Relaxed surfaces of Ir3AlBi2 (P-62m)

Miller indices refer to the conventional cell with roughly a = 5.6 Å, c = 4.5 Å. A slab's termination, or an adsorbate's site, needn't be the most stable one. Unless it was free, the lattice is the bulk crystal's, which may come from another functional.

A (0001) slab (3 Al, 6 Bi and 9 Ir atoms), relaxed in r2SCAN:
18
Lattice="5.5804 0 0 -2.7902 4.8328 0 0 0 28.1726" pbc="T T F"
Bi 2.79 1.611 7.451
Al 0 0 9.384
Ir -1.19 2.238 9.49
Ir 1.447 2.684 9.49
Ir -0.257 4.744 9.49
Bi 2.79 1.611 11.699
Bi 0 3.222 11.888
Al 0 0 14.086
Ir 2.502 0 14.086
Ir -1.251 2.166 14.086
Ir 1.539 2.666 14.086
Bi 2.79 1.611 16.285
Bi 0 3.222 16.474
Ir 2.533 0.089 18.682
Ir 4.237 2.149 18.682
Ir 1.601 2.595 18.682
Al 0 0 18.789
Bi 0 3.222 20.722

A (0001) slab (3 Al, 6 Bi and 9 Ir atoms), relaxed in r2SCAN with the first 6 atoms held:
18
Lattice="5.5804 0 0 -2.7902 4.8328 0 0 0 25.8872" pbc="T T F"
Al 0 0 11.801
Ir 2.506 0 11.801
Ir -1.253 2.17 11.801
Ir 1.537 2.663 11.801
Bi 2.79 1.611 14.086
Bi 0 3.222 14.086
Al 0 0 7.166
Ir 2.561 0 7.348
Ir -1.281 2.218 7.348
Ir 1.51 2.615 7.348
Bi 2.79 1.611 9.494
Bi 0 3.222 9.494
Al 0 0 16.393
Ir 2.5 0 16.376
Ir -1.25 2.165 16.376
Ir 1.54 2.668 16.376
Bi 2.79 1.611 18.58
Bi 0 3.222 18.58
